Relaxed structures: Pm-3m YB6(110) on P63/mmc Hf(10-11)

4 cells of YB6(110) on 5 of Hf(10-11), with [1-1-2] along [4-51-3]; the film is strained by −0.9% and −2.6% in the plane and +0.8% along its normal. The learned potential PET-MAD placed the film on the substrate, for up to three pairs of terminations. DFT then relaxed up to 6 Å on each side of the interface, with the rest of the substrate held and the rest of the film rigid, and the same atoms of each slab alone.

The interface (96 B, 50 Hf and 16 Y atoms), relaxed in r2SCAN+rVV10:
162
Lattice="-7.9568 -5.7287 0 7.9568 -5.7287 0 0 0 34.56" pbc="T T F"
Hf 0.001 -10.298 6.553
Hf -4.773 -4.57 6.553
Hf -1.591 -4.57 6.553
Hf 1.592 -4.57 6.553
Hf 4.775 -4.57 6.553
Hf -3.187 -7.151 6.921
Hf -0.004 -7.151 6.921
Hf 3.179 -7.151 6.921
Hf -1.595 -1.422 6.921
Hf 1.587 -1.422 6.921
Hf -1.589 -9.029 8.805
Hf 1.594 -9.029 8.805
Hf -3.18 -3.3 8.805
Hf 0.003 -3.3 8.805
Hf 3.185 -3.3 8.805
Hf -4.777 -5.935 9.278
Hf -1.594 -5.935 9.278
Hf 1.588 -5.935 9.278
Hf 4.771 -5.935 9.278
Hf -0.003 -0.206 9.278
Hf -3.183 -7.723 11.292
Hf 0 -7.722 11.292
Hf 3.183 -7.723 11.292
Hf -1.591 -1.994 11.292
Hf 1.591 -1.994 11.292
Hf -6.365 -4.637 11.694
Hf -3.183 -4.637 11.694
Hf 0 -4.637 11.694
Hf 3.183 -4.637 11.694
Hf 6.365 -4.637 11.694
Hf -1.591 -6.543 13.531
Hf -4.764 -6.451 13.615
Hf 1.583 -6.451 13.615
Hf 4.747 -6.34 13.678
Hf 0.027 -0.61 13.678
Hf -1.591 -3.26 13.945
Hf 3.205 -9.087 14.085
Hf 1.57 -3.358 14.084
Hf -3.214 -9.045 14.421
Hf 0.033 -9.045 14.422
Hf -3.014 -5.233 15.692
Hf -0.167 -5.232 15.691
Hf -6.039 -5.131 16.086
Hf 2.857 -5.13 16.084
Hf 6.366 -5.182 16.155
Hf -3.027 -2.208 16.558
Hf -0.153 -2.208 16.558
Hf -1.59 -7.965 17.216
Hf 2.073 -7.947 17.288
Hf 2.704 -2.219 17.289
B 0.241 -9.795 17.474
B -4.123 -4.174 17.533
B 0.942 -4.174 17.533
B 4.535 -4.067 17.474
B -7.7 -5.784 17.619
B 4.516 -5.785 17.618
B -4.142 -5.842 17.656
B 0.959 -5.842 17.655
B -3.792 -3.051 18.722
B 0.612 -3.05 18.722
B -3.501 -8.739 18.776
B 0.321 -8.739 18.776
B 4.303 -6.952 18.762
B -3.658 -6.911 18.819
B 0.478 -6.911 18.819
B 0.474 -1.222 18.762
Y -1.589 -4.832 18.854
Y 6.367 -5.121 19.492
B -2.402 -2.243 19.466
B -0.778 -2.243 19.466
B -2.375 -7.756 19.634
B -0.804 -7.756 19.634
Y -5.724 -4.986 19.59
Y 2.544 -4.988 19.587
B -4.744 -7.91 19.775
B 1.564 -7.909 19.775
B 3.144 -7.858 19.773
B 1.633 -2.129 19.772
B -3.478 -8.745 20.539
B 0.298 -8.745 20.539
B 4.475 -7.056 20.504
B -3.559 -3.059 20.474
B 0.38 -3.059 20.474
B 0.302 -1.327 20.504
B -3.567 -7.006 20.571
B 0.387 -7.006 20.571
B 0.327 -9.892 21.698
B -7.63 -5.911 21.696
B -3.571 -5.881 21.725
B 0.391 -5.881 21.725
B 4.45 -5.911 21.696
B -3.563 -4.165 21.683
B 0.383 -4.165 21.683
B 4.45 -4.163 21.698
Y 2.357 -7.902 22.518
Y -1.591 -7.839 22.495
B -6.38 -5.027 22.528
B 3.2 -5.027 22.527
Y 2.419 -2.173 22.517
B -0.806 -10.759 22.62
B -4.783 -5.011 22.555
B -2.383 -5.015 22.583
B -0.797 -5.014 22.582
B 1.603 -5.011 22.556
B 5.583 -5.031 22.621
Y -1.592 -2.186 22.787
B 0.399 -9.881 23.447
B -3.579 -4.152 23.447
B 0.399 -4.152 23.447
B 4.378 -4.152 23.447
B -7.558 -5.884 23.451
B -3.579 -5.884 23.451
B 0.399 -5.884 23.451
B 4.378 -5.884 23.451
B -3.581 -8.76 24.609
B 0.397 -8.76 24.609
B -3.582 -7.009 24.611
B 0.397 -7.009 24.611
B 4.375 -7.009 24.611
B -3.581 -3.031 24.609
B 0.397 -3.031 24.609
B 0.397 -1.28 24.611
B -4.776 -7.885 25.458
B -2.389 -7.885 25.457
B -0.798 -7.885 25.458
B 1.589 -7.885 25.457
B 3.181 -7.885 25.458
B -2.389 -2.156 25.457
B -0.798 -2.156 25.458
B 1.589 -2.156 25.457
Y -5.553 -5.025 25.614
Y -1.575 -5.025 25.614
Y 2.404 -5.025 25.614
Y 6.382 -5.025 25.614
B -3.584 -8.781 26.359
B 0.395 -8.781 26.359
B -3.583 -6.993 26.36
B 0.396 -6.993 26.36
B 4.374 -6.993 26.36
B -3.584 -3.052 26.359
B 0.395 -3.053 26.359
B 0.396 -1.264 26.36
B 0.394 -9.84 27.625
B -7.563 -5.937 27.628
B -3.584 -5.937 27.628
B 0.394 -5.937 27.628
B 4.373 -5.937 27.628
B -3.585 -4.111 27.625
B 0.394 -4.111 27.625
B 4.372 -4.111 27.625
Y -1.599 -7.874 27.941
Y 2.379 -7.874 27.941
Y -1.599 -2.145 27.941
Y 2.379 -2.145 27.941
B -0.833 -10.756 28.263
B -6.337 -5.024 28.26
B -4.812 -5.027 28.263
B -2.358 -5.024 28.26
B -0.833 -5.027 28.263
B 1.62 -5.024 28.26
B 3.145 -5.027 28.263
B 5.599 -5.024 28.26

The strained slab of Pm-3m YB6(110) alone (96 B and 16 Y atoms), relaxed in r2SCAN+rVV10:
112
Lattice="-7.9568 -5.7287 0 7.9568 -5.7287 0 0 0 24" pbc="T T F"
B 0.401 -9.921 6.746
B -7.556 -5.67 6.746
B -3.578 -5.67 6.746
B 0.4 -5.67 6.746
B 4.379 -5.67 6.746
B -3.578 -4.192 6.746
B 0.401 -4.192 6.746
B 4.379 -4.192 6.746
B -3.577 -8.656 7.694
B 0.401 -8.656 7.694
B -3.577 -6.935 7.694
B 0.401 -6.935 7.695
B 4.38 -6.935 7.695
B -3.577 -2.928 7.694
B 0.401 -2.927 7.694
B 0.401 -1.206 7.695
Y -5.568 -4.932 8.371
Y -1.589 -4.932 8.371
Y 2.389 -4.932 8.371
Y 6.367 -4.932 8.371
B -4.772 -7.796 8.597
B -2.382 -7.796 8.596
B -0.794 -7.796 8.597
B 1.596 -7.796 8.596
B 3.185 -7.796 8.597
B -2.382 -2.067 8.596
B -0.793 -2.067 8.597
B 1.596 -2.067 8.596
B -3.577 -8.664 9.469
B 0.402 -8.664 9.469
B -3.577 -6.929 9.47
B 0.402 -6.929 9.47
B 4.38 -6.929 9.47
B -3.577 -2.935 9.469
B 0.402 -2.935 9.469
B 0.402 -1.2 9.47
B 0.403 -9.795 10.648
B -7.554 -5.798 10.649
B -3.575 -5.798 10.649
B 0.403 -5.798 10.649
B 4.382 -5.798 10.649
B -3.575 -4.066 10.648
B 0.403 -4.066 10.648
B 4.382 -4.066 10.648
B -0.791 -10.66 11.523
Y -1.587 -7.794 11.469
Y 2.391 -7.794 11.469
B -6.358 -4.931 11.524
B -4.77 -4.931 11.523
B -2.38 -4.931 11.524
B -0.791 -4.931 11.523
B 1.598 -4.931 11.524
B 3.187 -4.931 11.523
B 5.577 -4.931 11.524
Y -1.587 -2.065 11.469
Y 2.391 -2.065 11.469
B 0.404 -9.792 12.393
B -7.553 -5.795 12.397
B -3.575 -5.795 12.397
B 0.404 -5.795 12.397
B 4.382 -5.795 12.397
B -3.575 -4.063 12.393
B 0.404 -4.063 12.393
B 4.382 -4.063 12.393
B -3.577 -8.671 13.555
B 0.402 -8.671 13.555
B -3.577 -6.92 13.556
B 0.401 -6.92 13.556
B 4.38 -6.92 13.556
B -3.577 -2.942 13.555
B 0.402 -2.942 13.555
B 0.401 -1.191 13.556
B -4.771 -7.796 14.403
B -2.385 -7.796 14.403
B -0.793 -7.796 14.403
B 1.594 -7.796 14.403
B 3.185 -7.796 14.403
B -2.385 -2.067 14.403
B -0.793 -2.067 14.403
B 1.594 -2.067 14.403
Y -5.548 -4.936 14.56
Y -1.57 -4.936 14.56
Y 2.408 -4.936 14.56
Y 6.387 -4.936 14.56
B -3.579 -8.692 15.304
B 0.399 -8.692 15.304
B -3.578 -6.904 15.305
B 0.4 -6.904 15.305
B 4.379 -6.904 15.305
B -3.579 -2.964 15.304
B 0.399 -2.964 15.304
B 0.4 -1.176 15.305
B 0.398 -9.751 16.57
B -7.558 -5.848 16.573
B -3.58 -5.848 16.573
B 0.399 -5.848 16.573
B 4.377 -5.848 16.573
B -3.58 -4.022 16.57
B 0.398 -4.022 16.57
B 4.377 -4.022 16.57
Y -1.594 -7.785 16.887
Y 2.384 -7.785 16.887
Y -1.595 -2.057 16.887
Y 2.384 -2.057 16.887
B -0.829 -10.667 17.209
B -6.332 -4.935 17.206
B -4.807 -4.938 17.209
B -2.354 -4.935 17.206
B -0.829 -4.938 17.209
B 1.625 -4.935 17.206
B 3.15 -4.938 17.209
B 5.603 -4.935 17.206

The interface (96 B, 50 Hf and 16 Y atoms), relaxed in r2SCAN+rVV10:
162
Lattice="-7.9568 -5.7287 0 7.9568 -5.7287 0 0 0 35.84" pbc="T T F"
Hf 0.001 -10.298 6.769
Hf -4.773 -4.57 6.769
Hf -1.591 -4.57 6.769
Hf 1.592 -4.57 6.769
Hf 4.775 -4.57 6.769
Hf -3.187 -7.151 7.136
Hf -0.004 -7.151 7.136
Hf 3.179 -7.151 7.136
Hf -1.595 -1.422 7.136
Hf 1.587 -1.422 7.136
Hf -1.589 -9.029 9.02
Hf 1.594 -9.029 9.02
Hf -3.18 -3.3 9.02
Hf 0.003 -3.3 9.02
Hf 3.185 -3.3 9.02
Hf -4.777 -5.935 9.493
Hf -1.594 -5.935 9.493
Hf 1.588 -5.935 9.493
Hf 4.771 -5.935 9.493
Hf -0.003 -0.206 9.493
Hf -3.183 -7.723 11.507
Hf 0 -7.722 11.507
Hf 3.183 -7.723 11.507
Hf -1.591 -1.994 11.507
Hf 1.591 -1.994 11.507
Hf -6.365 -4.637 11.91
Hf -3.183 -4.637 11.91
Hf 0 -4.637 11.91
Hf 3.183 -4.637 11.91
Hf 6.365 -4.637 11.91
Hf -4.805 -6.422 13.934
Hf 1.59 -6.393 13.874
Hf 4.747 -6.355 13.91
Hf -1.567 -6.424 13.964
Hf -0.044 -0.697 13.976
Hf 3.2 -9.067 14.242
Hf 0.029 -9.077 14.312
Hf -1.607 -3.369 14.306
Hf -3.168 -9.002 14.434
Hf 1.612 -3.363 14.381
Hf -3.241 -5.238 16.33
Hf -6.38 -5.173 16.382
Hf 1.773 -7.578 16.528
Hf 4.837 -7.628 16.537
Hf -0.182 -5.095 16.573
Hf 6.448 -5.005 16.605
Hf -1.247 -7.722 16.749
Hf 3.311 -5.061 16.678
Hf -0.059 -2.081 16.721
Hf -4.882 -7.731 16.761
B 6.42 -6.833 18.22
B -0.046 -0.19 18.192
B -6.503 -6.755 18.515
B 0.511 -6.551 18.516
B -3.687 -6.417 18.51
B -2.07 -6.202 18.532
B 4.946 -5.947 18.502
B 2.127 -6.295 18.557
Y -2.517 -3.579 18.941
Y 0.913 -9.271 18.953
Y -2.938 -8.981 19.045
B 3.546 -7.218 18.95
B -5.119 -5.536 18.965
Y 1.373 -3.779 19.054
B -0.687 -5.497 19.248
B 6.622 -5.331 19.171
B -0.226 -1.669 19.194
B -4.969 -7.28 19.3
B -0.871 -7.257 19.273
B 3.42 -5.461 19.301
B 3.286 -8.323 20.346
B -4.858 -4.419 20.342
B -0.963 -10.144 20.565
B -0.884 -8.3 20.603
B -0.677 -4.45 20.589
B -0.611 -2.604 20.562
B 3.261 -4.442 20.665
B 3.138 -2.57 20.667
B 1.998 -9.194 21.303
B -3.57 -3.56 21.302
B 0.373 -9.251 21.386
Y 1.155 -6.42 21.374
Y -2.731 -6.334 21.384
B -1.943 -3.505 21.373
Y -6.741 -6.45 21.523
Y 5.168 -6.324 21.482
B 2.018 -3.573 21.546
B -2.007 -9.185 21.554
B 0.439 -3.565 21.551
B 4.373 -3.445 21.552
B 3.211 -8.352 22.174
B -4.781 -4.404 22.174
B -0.79 -10.118 22.316
B -0.754 -8.375 22.344
B -0.816 -4.388 22.331
B -0.783 -2.643 22.316
B 3.23 -4.374 22.393
B 3.159 -2.651 22.398
B 3.202 -7.271 23.459
B -4.779 -7.235 23.517
B -0.77 -7.25 23.507
B -4.774 -5.485 23.459
B -0.803 -5.509 23.502
B 3.207 -5.522 23.514
B 7.173 -5.507 23.498
B -0.792 -1.525 23.5
B -5.96 -6.378 24.369
B -3.569 -6.378 24.368
B -1.982 -6.378 24.369
B 0.409 -6.378 24.368
B 1.996 -6.378 24.369
B 4.388 -6.378 24.368
B 5.975 -6.378 24.369
B 0.409 -0.649 24.368
Y -2.772 -9.226 24.557
Y 1.206 -9.226 24.557
Y -2.772 -3.498 24.557
Y 1.206 -3.497 24.557
B -4.764 -7.245 25.24
B -0.786 -7.245 25.24
B 3.192 -7.245 25.24
B -4.764 -5.513 25.239
B -0.786 -5.513 25.239
B 3.192 -5.513 25.239
B 7.171 -5.513 25.239
B -0.786 -1.516 25.24
B -0.785 -10.104 26.395
B -0.786 -8.385 26.393
B 3.192 -8.385 26.393
B -4.764 -4.375 26.395
B -0.785 -4.375 26.395
B 3.193 -4.375 26.395
B -0.786 -2.656 26.393
B 3.192 -2.656 26.393
B -1.979 -9.245 27.267
B 0.406 -9.245 27.267
B 2 -9.245 27.267
B -3.572 -3.516 27.267
B -1.978 -3.516 27.267
B 0.406 -3.516 27.267
B 2 -3.516 27.267
B 4.384 -3.516 27.267
Y -6.759 -6.366 27.457
Y -2.781 -6.366 27.457
Y 1.198 -6.366 27.457
Y 5.176 -6.366 27.457
B -0.788 -10.088 28.19
B -0.785 -8.4 28.184
B 3.193 -8.4 28.184
B -4.766 -4.359 28.19
B -0.788 -4.359 28.19
B 3.191 -4.359 28.19
B -0.785 -2.671 28.184
B 3.193 -2.671 28.184
B -4.763 -7.112 29.098
B -0.785 -7.112 29.098
B 3.194 -7.112 29.098
B -4.769 -5.645 29.107
B -0.79 -5.645 29.107
B 3.188 -5.645 29.107
B 7.167 -5.645 29.107
B -0.785 -1.383 29.098

The strained slab of Pm-3m YB6(110) alone (96 B and 16 Y atoms), relaxed in r2SCAN+rVV10:
112
Lattice="-7.9568 -5.7287 0 7.9568 -5.7287 0 0 0 24" pbc="T T F"
B 1.428 -7.14 6.753
B -1.726 -6.473 6.78
B -5.985 -6.397 6.845
B 4.112 -6.288 6.78
B 5.671 -6.255 6.85
B 0.958 -5.623 6.755
B 0.414 -0.637 6.846
B -3.286 -6.507 6.851
Y 1.255 -9.61 7.017
Y -2.787 -9.249 6.973
Y -2.786 -3.516 7.009
Y 1.131 -3.152 7.018
B 2.986 -7.466 7.215
B -0.6 -5.296 7.217
B -4.679 -7.332 7.257
B -0.235 -7.161 7.251
B -4.615 -5.554 7.319
B 2.621 -5.6 7.252
B 7.064 -5.43 7.258
B -0.957 -1.48 7.319
B -0.8 -10.097 8.579
B 3.166 -8.417 8.597
B -0.669 -8.254 8.604
B 3.055 -4.508 8.605
B -0.779 -4.344 8.598
B 3.186 -2.666 8.578
B -4.719 -4.495 8.657
B -0.851 -2.538 8.657
B -1.977 -9.189 9.445
B 4.364 -3.573 9.444
B 0.407 -9.288 9.52
B 2.005 -9.325 9.524
Y -2.769 -6.383 9.539
Y 1.194 -6.381 9.494
Y 5.162 -6.362 9.537
B -3.579 -3.518 9.517
B -1.991 -3.515 9.518
B 1.98 -3.474 9.521
B 0.382 -3.437 9.524
Y -6.761 -6.379 9.603
B -0.826 -10.103 10.349
B 3.214 -2.658 10.348
B -0.776 -8.356 10.354
B 3.166 -8.378 10.357
B -4.746 -4.394 10.406
B -0.778 -4.383 10.359
B 3.164 -4.405 10.356
B -0.823 -2.638 10.406
B -4.754 -7.26 11.542
B 3.176 -7.255 11.546
B -0.785 -5.506 11.547
B 7.146 -5.5 11.543
B -0.788 -7.253 11.555
B -4.761 -5.51 11.568
B 3.18 -5.508 11.556
B -0.805 -1.522 11.567
B -5.967 -6.381 12.427
B -3.576 -6.381 12.425
B -1.989 -6.381 12.427
B 0.402 -6.381 12.425
B 1.99 -6.381 12.427
B 4.381 -6.381 12.425
B 5.968 -6.381 12.427
B 0.402 -0.652 12.425
Y -2.779 -9.229 12.614
Y 1.2 -9.229 12.614
Y -2.779 -3.5 12.614
Y 1.2 -3.5 12.614
B -4.771 -7.247 13.297
B -0.793 -7.247 13.297
B 3.186 -7.247 13.297
B -4.771 -5.516 13.296
B -0.793 -5.516 13.296
B 3.186 -5.516 13.296
B 7.164 -5.516 13.296
B -0.793 -1.519 13.297
B -0.792 -10.107 14.452
B -0.793 -8.388 14.45
B 3.185 -8.388 14.45
B -4.771 -4.378 14.452
B -0.792 -4.378 14.452
B 3.186 -4.378 14.452
B -0.793 -2.659 14.45
B 3.185 -2.659 14.45
B -1.985 -9.248 15.324
B 0.399 -9.247 15.324
B 1.993 -9.248 15.324
B -3.579 -3.519 15.324
B -1.985 -3.519 15.324
B 0.399 -3.519 15.324
B 1.993 -3.519 15.324
B 4.378 -3.519 15.324
Y -6.766 -6.369 15.515
Y -2.787 -6.369 15.515
Y 1.191 -6.369 15.515
Y 5.169 -6.369 15.515
B -0.795 -10.091 16.247
B -0.792 -8.403 16.241
B 3.186 -8.403 16.241
B -4.773 -4.362 16.247
B -0.795 -4.362 16.247
B 3.184 -4.362 16.247
B -0.792 -2.674 16.241
B 3.186 -2.674 16.241
B -4.77 -7.115 17.155
B -0.792 -7.115 17.155
B 3.187 -7.115 17.155
B -4.776 -5.648 17.165
B -0.797 -5.648 17.165
B 3.181 -5.648 17.165
B 7.16 -5.648 17.165
B -0.792 -1.386 17.155
